Relaxed structures from a DFT study of Ti on Si's site at the Frank partial of interstitial type in Si (Fd-3m)

They can include metastable forms and reference structures, such as a clean host or a free molecule. Learned potentials proposed many of the starting structures, and made any amorphous part.

The defect in the dipole's cell (Si623Ti), relaxed in r2SCAN:
624
Lattice="20.0514 -20.3168 -0.0005 20.2121 20.3168 -0.0013 0 0 15.3992" pbc="T T T"
Si 25.356 -12.397 0.02
Si 18.654 -9.757 0.022
Si 14.126 -9.158 0.012
Si 20.903 -9.008 0.039
Si 14.139 -6.766 0.047
Si 30.085 4.1 0.011
Si 30.04 6.518 0.027
Si 25.576 6.781 0.044
Si 18.8 9.023 0.037
Si 25.588 9.176 0.006
Si 21.049 9.773 0.018
Si 14.334 12.4 0.014
Si 25.374 -10.054 0.055
Si 27.658 -9.527 0.096
Si 27.656 -7.145 0.107
Si 20.931 -6.655 0.077
Si 29.921 -6.569 0.112
Si 23.211 -5.967 0.093
Si 16.375 -5.894 0.069
Si 29.948 -4.176 0.128
Si 23.261 -3.588 0.13
Si 16.388 -3.514 0.117
Si 25.554 -2.88 0.148
Si 11.8 -2.811 0.123
Si 18.668 -2.736 0.124
Si 21.051 2.751 0.124
Si 27.961 2.819 0.137
Si 23.333 3.529 0.115
Si 16.457 3.604 0.137
Si 23.339 5.91 0.066
Si 16.499 5.98 0.096
Si 9.777 6.558 0.128
Si 18.779 6.671 0.076
Si 12.042 7.14 0.114
Si 12.04 9.521 0.094
Si 14.324 10.056 0.054
Si 18.721 -0.364 0.188
Si 21 0.378 0.184
Si 14.169 2.894 0.165
Si 9.757 4.161 0.175
Si 25.549 -0.449 0.259
Si 27.858 0.25 0.332
Si 14.176 0.473 0.278
Si 11.913 -0.295 0.428
Ti 30.433 1.58 1.256
Si 8.29 -1.337 1.474
Si 6.002 -1.137 1.599
Si 33.627 -0.966 1.625
Si 33.008 1.282 1.605
Si 35.738 -1.864 1.733
Si 5.936 1.125 1.656
Si 3.823 1.954 1.74
Si 37.761 1.973 1.735
Si 22.073 18.35 1.733
Si 19.704 -19.146 1.754
Si 17.56 -16 1.843
Si 6.383 -4.768 1.842
Si 8.501 -3.632 1.843
Si 22.122 16.008 1.835
Si 19.926 19.162 1.75
Si 24.114 -16.065 1.871
Si 19.753 -15.204 1.859
Si 26.441 -13.255 1.943
Si 13.123 -13.117 1.893
Si 19.755 -12.871 1.902
Si 15.302 -12.189 1.901
Si 21.991 -12.141 1.921
Si 15.294 -9.842 1.935
Si 10.815 -9.569 1.902
Si 10.859 -7.189 1.894
Si 33.319 -4.738 1.894
Si 35.591 -4.186 1.86
Si 6.359 4.736 1.899
Si 33.447 4.906 1.867
Si 28.848 7.207 1.915
Si 22.199 9.031 1.946
Si 28.897 9.591 1.898
Si 24.428 9.887 1.926
Si 17.701 12.16 1.915
Si 24.432 12.245 1.888
Si 19.936 12.889 1.896
Si 26.615 13.222 1.87
Si 13.251 13.255 1.942
Si 19.926 15.222 1.852
Si 28.742 -10.445 2.025
Si 22.019 -9.804 1.961
Si 24.296 -9.174 1.981
Si 17.519 -9 1.951
Si 31.001 -7.498 2.025
Si 24.326 -6.806 2.014
Si 17.531 -6.643 1.99
Si 26.611 -6.183 2.034
Si 12.982 -6.027 1.975
Si 19.793 -5.874 2.005
Si 12.97 -3.591 2.038
Si 19.825 -3.511 2.044
Si 15.232 -2.733 2.049
Si 24.487 2.747 2.047
Si 19.894 3.53 2.045
Si 26.752 3.599 2.036
Si 31.462 3.682 1.979
Si 19.923 5.894 2.004
Si 26.73 6.039 1.972
Si 13.11 6.206 2.043
Si 22.186 6.669 1.987
Si 15.391 6.826 2.018
Si 8.694 7.493 2.038
Si 15.412 9.189 1.981
Si 17.685 9.823 1.958
Si 10.956 10.44 2.022
Si 26.669 -3.762 2.063
Si 28.964 -3.122 2.081
Si 22.115 -2.784 2.058
Si 22.15 -0.409 2.113
Si 17.578 0.423 2.12
Si 17.604 2.799 2.064
Si 10.792 3.155 2.135
Si 13.073 3.799 2.08
Si 15.309 -0.339 2.175
Si 24.423 0.352 2.165
Si 28.954 -0.65 2.332
Si 10.872 0.718 2.428
Si 8.816 -0.066 3.336
Si 31.029 0.271 3.308
Si 34.465 1.917 3.417
Si 5.024 -1.928 3.546
Si 32.521 -1.564 3.572
Si 2.868 -1.159 3.648
Si 36.804 -1.12 3.645
Si 36.663 1.191 3.606
Si 7.138 1.595 3.576
Si 20.729 -18.344 3.679
Si 2.818 1.154 3.664
Si 18.893 18.368 3.669
Si 20.828 -16.002 3.778
Si 23.045 -15.264 3.798
Si 16.484 -15.233 3.784
Si 23.079 -12.95 3.842
Si 16.438 -12.907 3.822
Si 18.649 -12.097 3.833
Si 11.959 -10.213 3.833
Si 9.709 -6.537 3.809
Si 5.177 -4.217 3.758
Si 9.725 -4.146 3.791
Si 32.249 -3.856 3.814
Si 7.443 3.878 3.82
Si 30.015 4.184 3.793
Si 34.541 4.204 3.789
Si 30 6.574 3.829
Si 32.132 7.744 3.818
Si 27.747 10.247 3.825
Si 21.049 12.114 3.824
Si 27.787 12.613 3.8
Si 23.263 12.92 3.809
Si 16.608 12.977 3.83
Si 23.22 15.242 3.766
Si 16.624 15.297 3.777
Si 18.843 16.023 3.768
Si 25.359 -12.393 3.868
Si 25.377 -10.048 3.904
Si 18.657 -9.755 3.872
Si 27.662 -9.518 3.945
Si 14.124 -9.152 3.863
Si 20.906 -9.006 3.889
Si 14.139 -6.763 3.899
Si 20.933 -6.654 3.925
Si 23.214 -5.965 3.942
Si 16.375 -5.892 3.919
Si 23.337 5.912 3.916
Si 16.5 5.979 3.946
Si 18.779 6.671 3.926
Si 25.573 6.783 3.894
Si 18.8 9.023 3.885
Si 25.587 9.177 3.854
Si 12.04 9.522 3.944
Si 21.049 9.772 3.867
Si 14.324 10.054 3.904
Si 14.336 12.396 3.864
Si 27.661 -7.134 3.956
Si 29.922 -6.549 3.958
Si 29.943 -4.147 3.994
Si 23.264 -3.588 3.976
Si 16.389 -3.513 3.967
Si 25.556 -2.881 3.997
Si 11.799 -2.81 3.972
Si 18.669 -2.735 3.973
Si 18.723 -0.364 4.035
Si 21.002 0.379 4.03
Si 21.05 2.751 3.973
Si 27.94 2.833 3.961
Si 14.169 2.894 4.014
Si 23.33 3.532 3.964
Si 16.458 3.604 3.986
Si 9.756 4.161 4.025
Si 9.778 6.558 3.978
Si 12.042 7.14 3.964
Si 25.581 -0.462 4.1
Si 14.175 0.473 4.128
Si 27.865 0.311 4.213
Si 11.912 -0.294 4.278
Si 8.291 -1.336 5.324
Si 6.003 -1.138 5.449
Si 33.695 1.182 5.446
Si 31.406 1.39 5.391
Si 33.723 -1.084 5.502
Si 5.934 1.124 5.506
Si 37.729 1.98 5.547
Si 19.68 -19.142 5.582
Si 35.828 -1.932 5.578
Si 3.821 1.954 5.59
Si 22.064 18.352 5.578
Si 19.913 19.163 5.59
Si 24.114 -16.064 5.72
Si 17.568 -15.997 5.7
Si 19.761 -15.206 5.712
Si 13.093 -13.192 5.733
Si 15.274 -12.22 5.748
Si 10.857 -7.184 5.747
Si 6.384 -4.768 5.693
Si 33.332 -4.725 5.738
Si 35.623 -4.234 5.712
Si 8.501 -3.632 5.694
Si 31.209 3.681 5.723
Si 6.359 4.737 5.748
Si 33.326 4.802 5.702
Si 24.433 12.244 5.738
Si 19.937 12.888 5.744
Si 26.616 13.222 5.721
Si 19.925 15.22 5.697
Si 22.121 16.01 5.683
Si 26.442 -13.254 5.792
Si 19.757 -12.873 5.753
Si 21.991 -12.145 5.771
Si 15.281 -9.864 5.783
Si 22.015 -9.809 5.811
Si 10.812 -9.561 5.756
Si 24.291 -9.182 5.831
Si 17.51 -9.011 5.8
Si 17.527 -6.65 5.839
Si 12.98 -6.024 5.827
Si 26.733 6.048 5.823
Si 22.186 6.669 5.837
Si 28.85 7.221 5.761
Si 22.199 9.031 5.795
Si 15.413 9.188 5.83
Si 28.894 9.6 5.753
Si 17.686 9.825 5.805
Si 24.429 9.886 5.777
Si 17.701 12.164 5.758
Si 13.253 13.263 5.785
Si 28.743 -10.441 5.873
Si 31.002 -7.489 5.871
Si 24.314 -6.818 5.864
Si 26.594 -6.201 5.886
Si 19.79 -5.877 5.853
Si 26.634 -3.792 5.917
Si 12.969 -3.589 5.888
Si 19.825 -3.513 5.892
Si 22.116 -2.784 5.904
Si 15.231 -2.733 5.899
Si 24.491 2.749 5.891
Si 17.604 2.798 5.913
Si 19.893 3.53 5.894
Si 26.754 3.61 5.88
Si 13.073 3.798 5.93
Si 19.923 5.894 5.854
Si 13.111 6.204 5.892
Si 15.392 6.825 5.868
Si 8.695 7.495 5.887
Si 10.957 10.446 5.869
Si 28.91 -3.146 5.957
Si 22.153 -0.407 5.955
Si 15.308 -0.338 6.024
Si 17.578 0.423 5.967
Si 24.428 0.352 5.997
Si 10.793 3.154 5.985
Si 28.838 -0.705 6.24
Si 10.87 0.717 6.279
Si 8.812 -0.065 7.188
Si 30.862 0.074 7.203
Si 5.021 -1.929 7.394
Si 32.539 -1.581 7.424
Si 7.13 1.595 7.429
Si 34.648 1.951 7.412
Si 20.709 -18.346 7.52
Si 2.864 -1.159 7.492
Si 36.825 -1.137 7.508
Si 2.803 1.154 7.508
Si 36.796 1.177 7.504
Si 18.912 18.358 7.526
Si 20.83 -16.005 7.631
Si 16.472 -15.221 7.625
Si 5.178 -4.219 7.609
Si 9.724 -4.145 7.644
Si 34.517 4.24 7.621
Si 23.221 15.241 7.614
Si 16.64 15.277 7.64
Si 18.855 16.015 7.621
Si 23.047 -15.268 7.65
Si 23.078 -12.953 7.693
Si 16.436 -12.901 7.668
Si 25.357 -12.396 7.718
Si 18.648 -12.096 7.681
Si 11.961 -10.225 7.679
Si 18.654 -9.756 7.721
Si 14.121 -9.159 7.711
Si 20.902 -9.009 7.738
Si 14.138 -6.767 7.747
Si 9.708 -6.535 7.662
Si 32.252 -3.869 7.659
Si 7.441 3.877 7.67
Si 29.97 4.182 7.658
Si 29.995 6.568 7.677
Si 25.573 6.784 7.746
Si 32.13 7.728 7.66
Si 18.802 9.023 7.733
Si 25.586 9.178 7.707
Si 21.051 9.771 7.717
Si 27.746 10.25 7.68
Si 21.051 12.113 7.673
Si 14.336 12.4 7.71
Si 27.787 12.615 7.654
Si 23.264 12.918 7.659
Si 16.614 12.962 7.684
Si 25.375 -10.052 7.754
Si 27.659 -9.524 7.795
Si 27.657 -7.141 7.806
Si 20.927 -6.658 7.775
Si 29.921 -6.56 7.811
Si 23.206 -5.971 7.792
Si 16.374 -5.895 7.768
Si 29.941 -4.162 7.846
Si 23.25 -3.595 7.828
Si 16.388 -3.515 7.816
Si 11.799 -2.81 7.823
Si 18.668 -2.736 7.821
Si 21.05 2.751 7.822
Si 27.91 2.824 7.817
Si 23.331 3.53 7.812
Si 16.46 3.602 7.836
Si 23.339 5.911 7.766
Si 16.502 5.978 7.795
Si 9.777 6.557 7.827
Si 18.781 6.671 7.775
Si 12.042 7.139 7.812
Si 12.04 9.521 7.79
Si 14.324 10.055 7.751
Si 25.536 -2.888 7.85
Si 18.722 -0.364 7.881
Si 21.001 0.378 7.874
Si 14.17 2.894 7.865
Si 9.755 4.16 7.874
Si 25.53 -0.465 7.96
Si 14.176 0.473 7.977
Si 11.912 -0.294 8.127
Si 27.789 0.302 8.088
Si 8.283 -1.337 9.175
Si 31.373 1.352 9.178
Si 5.995 -1.137 9.299
Si 33.659 1.153 9.308
Si 35.835 -1.941 9.437
Si 33.725 -1.11 9.36
Si 5.918 1.124 9.357
Si 3.8 1.951 9.442
Si 37.786 1.982 9.449
Si 22.077 18.35 9.43
Si 19.93 19.16 9.446
Si 19.721 -19.146 9.46
Si 17.56 -15.993 9.544
Si 6.382 -4.771 9.547
Si 8.498 -3.632 9.545
Si 22.127 16.008 9.534
Si 24.113 -16.069 9.572
Si 19.755 -15.205 9.559
Si 26.439 -13.258 9.642
Si 13.087 -13.203 9.58
Si 19.754 -12.874 9.602
Si 15.268 -12.227 9.596
Si 21.989 -12.147 9.62
Si 15.277 -9.87 9.632
Si 10.814 -9.571 9.603
Si 17.505 -9.016 9.649
Si 10.858 -7.192 9.595
Si 33.329 -4.733 9.587
Si 35.622 -4.243 9.562
Si 31.2 3.648 9.55
Si 6.358 4.734 9.598
Si 33.313 4.788 9.554
Si 28.849 7.21 9.614
Si 22.201 9.031 9.647
Si 28.894 9.59 9.605
Si 24.431 9.885 9.631
Si 17.706 12.155 9.612
Si 24.432 12.244 9.591
Si 19.939 12.885 9.594
Si 26.618 13.217 9.578
Si 13.252 13.257 9.634
Si 19.933 15.216 9.55
Si 28.741 -10.447 9.723
Si 22.011 -9.812 9.66
Si 24.286 -9.187 9.681
Si 31.003 -7.505 9.718
Si 24.308 -6.824 9.713
Si 17.522 -6.655 9.688
Si 26.588 -6.21 9.734
Si 12.981 -6.028 9.676
Si 19.784 -5.882 9.703
Si 12.97 -3.592 9.738
Si 19.816 -3.518 9.743
Si 15.233 -2.734 9.749
Si 24.48 2.744 9.746
Si 19.898 3.531 9.746
Si 26.74 3.602 9.734
Si 19.925 5.896 9.705
Si 26.73 6.041 9.676
Si 13.11 6.205 9.741
Si 22.19 6.668 9.689
Si 15.392 6.823 9.715
Si 8.693 7.49 9.737
Si 15.413 9.186 9.677
Si 17.687 9.819 9.656
Si 10.957 10.435 9.717
Si 26.624 -3.804 9.763
Si 28.902 -3.166 9.802
Si 22.103 -2.79 9.756
Si 22.128 -0.413 9.81
Si 17.58 0.423 9.817
Si 17.607 2.799 9.764
Si 10.792 3.154 9.834
Si 13.072 3.798 9.779
Si 15.31 -0.339 9.873
Si 24.391 0.346 9.855
Si 28.821 -0.728 10.073
Si 10.87 0.717 10.128
Si 8.812 -0.064 11.034
Si 30.846 0.075 11.027
Si 5.019 -1.926 11.248
Si 32.525 -1.586 11.277
Si 7.131 1.595 11.272
Si 34.602 1.933 11.278
Si 20.709 -18.347 11.405
Si 2.861 -1.159 11.352
Si 36.84 -1.14 11.357
Si 2.803 1.154 11.377
Si 36.764 1.173 11.361
Si 18.923 18.357 11.376
Si 20.826 -16.005 11.479
Si 23.043 -15.269 11.498
Si 16.466 -15.228 11.474
Si 23.075 -12.956 11.542
Si 16.431 -12.907 11.516
Si 18.643 -12.101 11.531
Si 11.961 -10.231 11.528
Si 9.709 -6.539 11.51
Si 5.175 -4.215 11.46
Si 9.725 -4.148 11.492
Si 32.246 -3.876 11.508
Si 7.441 3.877 11.519
Si 29.984 4.148 11.505
Si 34.512 4.227 11.468
Si 30.007 6.541 11.523
Si 32.132 7.72 11.51
Si 27.757 10.231 11.541
Si 21.049 12.113 11.526
Si 27.792 12.602 11.51
Si 23.262 12.92 11.511
Si 16.615 12.959 11.534
Si 23.219 15.243 11.468
Si 16.643 15.273 11.489
Si 18.856 16.014 11.47
Si 25.355 -12.4 11.568
Si 25.371 -10.057 11.603
Si 18.65 -9.76 11.57
Si 27.656 -9.53 11.644
Si 14.121 -9.161 11.561
Si 20.898 -9.013 11.588
Si 14.138 -6.769 11.597
Si 20.922 -6.662 11.625
Si 23.2 -5.978 11.641
Si 16.373 -5.896 11.618
Si 23.344 5.911 11.621
Si 16.5 5.98 11.645
Si 18.779 6.672 11.627
Si 25.582 6.778 11.603
Si 18.8 9.024 11.588
Si 25.591 9.173 11.562
Si 12.04 9.519 11.642
Si 21.049 9.772 11.568
Si 14.325 10.048 11.598
Si 14.34 12.389 11.556
Si 27.652 -7.15 11.655
Si 29.919 -6.581 11.655
Si 29.937 -4.193 11.682
Si 23.242 -3.602 11.676
Si 16.387 -3.516 11.667
Si 25.526 -2.903 11.697
Si 11.8 -2.811 11.672
Si 18.667 -2.737 11.674
Si 18.718 -0.364 11.736
Si 20.996 0.379 11.733
Si 21.054 2.751 11.678
Si 27.919 2.798 11.656
Si 14.17 2.894 11.714
Si 23.338 3.531 11.671
Si 16.459 3.603 11.686
Si 9.755 4.159 11.725
Si 9.776 6.556 11.677
Si 12.042 7.137 11.663
Si 25.51 -0.48 11.8
Si 14.177 0.473 11.826
Si 27.763 0.27 11.913
Si 11.913 -0.295 11.976
Si 8.289 -1.336 13.022
Si 6.001 -1.136 13.149
Si 31.324 1.287 13.058
Si 33.74 -1.116 13.197
Si 5.936 1.125 13.207
Si 33.623 1.149 13.195
Si 19.668 -19.144 13.327
Si 35.846 -1.942 13.28
Si 3.824 1.953 13.293
Si 37.713 1.975 13.33
Si 22.065 18.354 13.288
Si 19.914 19.162 13.308
Si 24.113 -16.065 13.421
Si 17.557 -15.999 13.392
Si 19.752 -15.21 13.408
Si 13.087 -13.214 13.43
Si 15.267 -12.23 13.446
Si 10.859 -7.192 13.444
Si 6.383 -4.767 13.393
Si 33.338 -4.753 13.422
Si 35.625 -4.242 13.407
Si 8.5 -3.631 13.392
Si 31.213 3.605 13.401
Si 6.358 4.736 13.448
Si 33.318 4.775 13.406
Si 24.432 12.245 13.439
Si 19.936 12.888 13.447
Si 26.615 13.223 13.422
Si 19.925 15.22 13.405
Si 22.12 16.011 13.387
Si 26.44 -13.256 13.493
Si 19.75 -12.878 13.452
Si 21.984 -12.153 13.47
Si 15.278 -9.872 13.482
Si 22.006 -9.819 13.51
Si 10.816 -9.573 13.452
Si 24.28 -9.197 13.531
Si 17.506 -9.016 13.5
Si 17.524 -6.654 13.539
Si 12.981 -6.028 13.525
Si 26.748 6.03 13.533
Si 22.186 6.669 13.538
Si 28.885 7.163 13.484
Si 22.199 9.032 13.497
Si 15.412 9.189 13.53
Si 28.911 9.56 13.468
Si 17.685 9.826 13.51
Si 24.428 9.886 13.478
Si 17.7 12.164 13.47
Si 13.256 13.243 13.476
Si 28.741 -10.446 13.573
Si 31.004 -7.502 13.571
Si 24.298 -6.837 13.563
Si 26.573 -6.231 13.584
Si 19.787 -5.881 13.555
Si 26.602 -3.835 13.61
Si 12.969 -3.592 13.587
Si 19.821 -3.517 13.595
Si 28.872 -3.229 13.624
Si 22.111 -2.787 13.608
Si 15.232 -2.734 13.599
Si 24.502 2.744 13.604
Si 17.604 2.799 13.614
Si 19.894 3.53 13.596
Si 26.781 3.592 13.58
Si 13.073 3.798 13.629
Si 19.923 5.894 13.555
Si 13.111 6.205 13.592
Si 15.391 6.826 13.567
Si 8.693 7.492 13.587
Si 10.957 10.437 13.57
Si 22.137 -0.41 13.664
Si 15.308 -0.339 13.725
Si 17.577 0.423 13.67
Si 24.408 0.35 13.708
Si 10.793 3.154 13.684
Si 28.804 -0.821 13.836
Si 10.873 0.717 13.977
Si 30.798 -0.131 14.837
Si 8.817 -0.067 14.885
Si 5.024 -1.927 15.096
Si 32.549 -1.654 15.092
Si 7.14 1.595 15.126
Si 20.725 -18.345 15.235
Si 2.868 -1.159 15.199
Si 36.808 -1.131 15.221
Si 2.816 1.154 15.215
Si 36.656 1.177 15.247
Si 34.449 1.896 15.232
Si 18.897 18.364 15.238
Si 20.826 -16.004 15.329
Si 23.044 -15.267 15.349
Si 16.471 -15.234 15.321
Si 5.176 -4.216 15.308
Si 9.725 -4.146 15.341
Si 32.263 -3.921 15.344
Si 34.523 4.207 15.313
Si 27.788 12.611 15.35
Si 23.22 15.243 15.316
Si 18.845 16.021 15.324
Si 23.076 -12.953 15.392
Si 16.431 -12.908 15.366
Si 18.645 -12.099 15.38
Si 11.962 -10.223 15.377
Si 9.709 -6.537 15.358
Si 7.443 3.879 15.369
Si 32.147 7.729 15.363
Si 27.748 10.244 15.374
Si 21.049 12.114 15.375
Si 23.262 12.921 15.359
Si 16.608 12.976 15.393
Si 16.625 15.296 15.353
